Relaxed structures from a DFT study of MoF adsorbed on Mo(110) precovered with 7.1 N per nm²

They can include metastable forms and reference structures, such as a clean host or a free molecule. Learned potentials proposed many of the starting structures, and made any amorphous part.

A slab (FMo65N8), relaxed in rev-vdW-DF2 with the first 32 atoms held:
74
Lattice="10.9074 0 0 -3.6358 10.2836 0 0 0 25" pbc="T T F"
Mo 0 0 6
Mo 2.727 0 6
Mo 5.454 0 6
Mo 8.181 0 6
Mo -0.909 2.571 6
Mo 1.818 2.571 6
Mo 4.545 2.571 6
Mo 7.272 2.571 6
Mo -1.818 5.142 6
Mo 0.909 5.142 6
Mo 3.636 5.142 6
Mo 6.363 5.142 6
Mo -2.727 7.713 6
Mo 0 7.713 6
Mo 2.727 7.713 6
Mo 5.454 7.713 6
Mo 0.909 1.285 8.226
Mo 3.636 1.285 8.226
Mo 6.363 1.285 8.226
Mo 9.089 1.285 8.226
Mo 0 3.856 8.226
Mo 2.727 3.856 8.226
Mo 5.454 3.856 8.226
Mo 8.181 3.856 8.226
Mo -0.909 6.427 8.226
Mo 1.818 6.427 8.226
Mo 4.545 6.427 8.226
Mo 7.272 6.427 8.226
Mo -1.818 8.998 8.226
Mo 0.909 8.998 8.226
Mo 3.636 8.998 8.226
Mo 6.363 8.998 8.226
Mo 10.896 0.003 10.387
Mo 3.637 5.127 10.407
Mo 9.079 5.154 10.402
Mo 5.444 7.678 10.435
Mo 1.818 10.278 10.409
Mo 2.697 0.008 10.482
Mo 7.269 2.534 10.452
Mo -0.907 2.575 10.547
Mo 1.817 2.607 10.455
Mo 4.546 2.564 10.464
Mo 6.397 5.135 10.453
Mo 0.888 5.17 10.499
Mo 0 7.749 10.481
Mo 2.737 7.716 10.46
Mo 4.585 10.273 10.461
Mo -2.718 7.711 10.557
Mo 6.426 1.145 12.649
Mo 4.622 6.288 12.632
Mo 3.548 8.957 12.643
Mo 3.699 1.331 12.657
Mo 1.026 1.54 12.702
Mo 8.056 3.54 12.702
Mo 5.4 3.838 12.651
Mo 2.69 3.955 12.74
Mo -0.168 4.055 12.723
Mo 7.476 6.18 12.749
Mo 1.931 6.425 12.663
Mo 6.25 8.691 12.698
Mo 0.877 9.149 12.691
Mo -1.971 9.184 12.742
Mo 9.283 1.012 12.755
Mo -0.714 6.694 12.796
N 9.093 5.125 13.368
N 7.279 10.25 13.426
N 7.822 1.919 13.761
N 4.271 2.809 13.784
N 1.231 3.163 13.776
N 6.014 7.068 13.753
N 2.308 8.107 13.953
N -0.623 8.437 14.015
Mo 0.768 7.485 14.903
F 0.802 6.708 16.608

A slab (FMo65N8), relaxed in rev-vdW-DF2 with the first 32 atoms held:
74
Lattice="10.9074 0 0 -3.6358 10.2836 0 0 0 25" pbc="T T F"
Mo 0 0 6
Mo 2.727 0 6
Mo 5.454 0 6
Mo 8.181 0 6
Mo -0.909 2.571 6
Mo 1.818 2.571 6
Mo 4.545 2.571 6
Mo 7.272 2.571 6
Mo -1.818 5.142 6
Mo 0.909 5.142 6
Mo 3.636 5.142 6
Mo 6.363 5.142 6
Mo -2.727 7.713 6
Mo 0 7.713 6
Mo 2.727 7.713 6
Mo 5.454 7.713 6
Mo 0.909 1.285 8.226
Mo 3.636 1.285 8.226
Mo 6.363 1.285 8.226
Mo 9.089 1.285 8.226
Mo 0 3.856 8.226
Mo 2.727 3.856 8.226
Mo 5.454 3.856 8.226
Mo 8.181 3.856 8.226
Mo -0.909 6.427 8.226
Mo 1.818 6.427 8.226
Mo 4.545 6.427 8.226
Mo 7.272 6.427 8.226
Mo -1.818 8.998 8.226
Mo 0.909 8.998 8.226
Mo 3.636 8.998 8.226
Mo 6.363 8.998 8.226
Mo 1.812 2.587 10.4
Mo -1.792 5.092 10.439
Mo 6.391 5.155 10.448
Mo 0.002 7.707 10.401
Mo 5.447 7.71 10.408
Mo 7.263 10.239 10.446
Mo 4.543 10.273 10.436
Mo 5.443 0.031 10.473
Mo -0.878 2.573 10.451
Mo 4.536 2.581 10.481
Mo 7.276 2.573 10.455
Mo 3.609 5.179 10.464
Mo -2.712 7.688 10.511
Mo 2.697 7.718 10.453
Mo -0.912 10.264 10.524
Mo 0.922 5.14 10.569
Mo 5.432 3.925 12.547
Mo 7.186 6.421 12.549
Mo 9.126 1.264 12.595
Mo 3.677 9.014 12.613
Mo 0.844 0.99 12.703
Mo 3.46 1.532 12.668
Mo 0.135 3.607 12.741
Mo -1.016 6.148 12.703
Mo 4.546 6.499 12.664
Mo 1.661 6.732 12.736
Mo -1.631 8.769 12.734
Mo 6.386 8.906 12.728
Mo 6.494 1.309 12.775
Mo 8.168 3.732 12.83
Mo 1.067 9.403 12.788
Mo 2.858 4.16 12.871
N 1.744 2.595 13.436
N 0.017 7.761 13.37
N 8.194 0.034 13.745
N -1.259 4.571 13.797
N 3.072 5.859 13.798
N -3.053 9.65 13.773
N 4.839 0.742 13.989
N 6.682 3.09 14.016
Mo 4.985 2.528 14.739
F 4.37 3.022 16.444

A slab (FMo65N8), relaxed in rev-vdW-DF2 with the first 32 atoms held:
74
Lattice="10.9074 0 0 -3.6358 10.2836 0 0 0 25" pbc="T T F"
Mo 0 0 6
Mo 2.727 0 6
Mo 5.454 0 6
Mo 8.181 0 6
Mo -0.909 2.571 6
Mo 1.818 2.571 6
Mo 4.545 2.571 6
Mo 7.272 2.571 6
Mo -1.818 5.142 6
Mo 0.909 5.142 6
Mo 3.636 5.142 6
Mo 6.363 5.142 6
Mo -2.727 7.713 6
Mo 0 7.713 6
Mo 2.727 7.713 6
Mo 5.454 7.713 6
Mo 0.909 1.285 8.226
Mo 3.636 1.285 8.226
Mo 6.363 1.285 8.226
Mo 9.089 1.285 8.226
Mo 0 3.856 8.226
Mo 2.727 3.856 8.226
Mo 5.454 3.856 8.226
Mo 8.181 3.856 8.226
Mo -0.909 6.427 8.226
Mo 1.818 6.427 8.226
Mo 4.545 6.427 8.226
Mo 7.272 6.427 8.226
Mo -1.818 8.998 8.226
Mo 0.909 8.998 8.226
Mo 3.636 8.998 8.226
Mo 6.363 8.998 8.226
Mo 5.466 0.002 10.396
Mo 10.9 0.011 10.387
Mo 7.292 2.524 10.432
Mo 1.792 2.627 10.444
Mo 3.639 5.134 10.444
Mo 9.073 5.142 10.399
Mo 5.454 7.685 10.436
Mo 2.702 0.032 10.507
Mo 4.522 2.563 10.462
Mo 9.984 2.575 10.549
Mo 6.37 5.135 10.487
Mo 0.887 5.161 10.49
Mo -2.711 7.721 10.541
Mo 2.745 7.718 10.454
Mo -0.003 7.755 10.465
Mo 4.585 10.264 10.463
Mo 6.358 1.193 12.629
Mo 3.717 1.311 12.575
Mo 5.481 3.755 12.564
Mo 1.841 6.485 12.628
Mo 3.535 8.927 12.631
Mo 9.25 1.017 12.723
Mo 1.049 1.585 12.696
Mo 8.055 3.525 12.745
Mo -0.178 4.103 12.73
Mo 7.43 6.198 12.708
Mo 6.221 8.696 12.696
Mo -1.999 9.197 12.747
Mo 0.83 9.174 12.694
Mo 4.569 6.281 12.788
Mo -0.748 6.708 12.777
Mo 2.709 4.004 12.874
N 9.056 5.152 13.338
N -3.633 10.28 13.357
N 7.8 1.887 13.765
N 1.188 3.193 13.798
N 4.24 4.631 13.85
N 6.056 7.099 13.783
N 2.263 8.142 13.946
N -0.656 8.424 14.013
Mo 0.749 7.496 14.904
F 0.787 6.748 16.621
